Relaxed crystal structures

LaPt4Ag (F-43m), relaxed in r2SCAN:
{"group": "F-43m", "cell": {"a": 7.637}, "sites": [["La", "4a", 0, 0, 0], ["Pt", "16e", 0.6242, 0.6242, 0.6242], ["Ag", "4c", 0.25, 0.25, 0.25]]}

LaPt4Cu (P-6m2), relaxed in r2SCAN:
{"group": "P-6m2", "cell": {"a": 5.402, "c": 4.3}, "sites": [["La", "1a", 0, 0, 0], ["Pt", "1c", "1/3", "2/3", 0], ["Cu", "1e", "2/3", "1/3", 0], ["Pt", "3k", 0.5028, 0.4972, 0.5]]}

LaPd4Au (F-43m), relaxed in r2SCAN:
{"group": "F-43m", "cell": {"a": 7.601}, "sites": [["La", "4a", 0, 0, 0], ["Pd", "16e", 0.6244, 0.6244, 0.6244], ["Au", "4c", 0.25, 0.25, 0.25]]}

LaPd4Ag (Cmmm), relaxed in r2SCAN:
{"group": "Cmmm", "cell": {"a": 5.389, "b": 9.309, "c": 4.524}, "sites": [["La", "2a", 0, 0, 0], ["Pd", "4i", 0, 0.3265, 0], ["Pd", "4f", 0.25, 0.25, 0.5], ["Ag", "2c", 0.5, 0, 0.5]]}
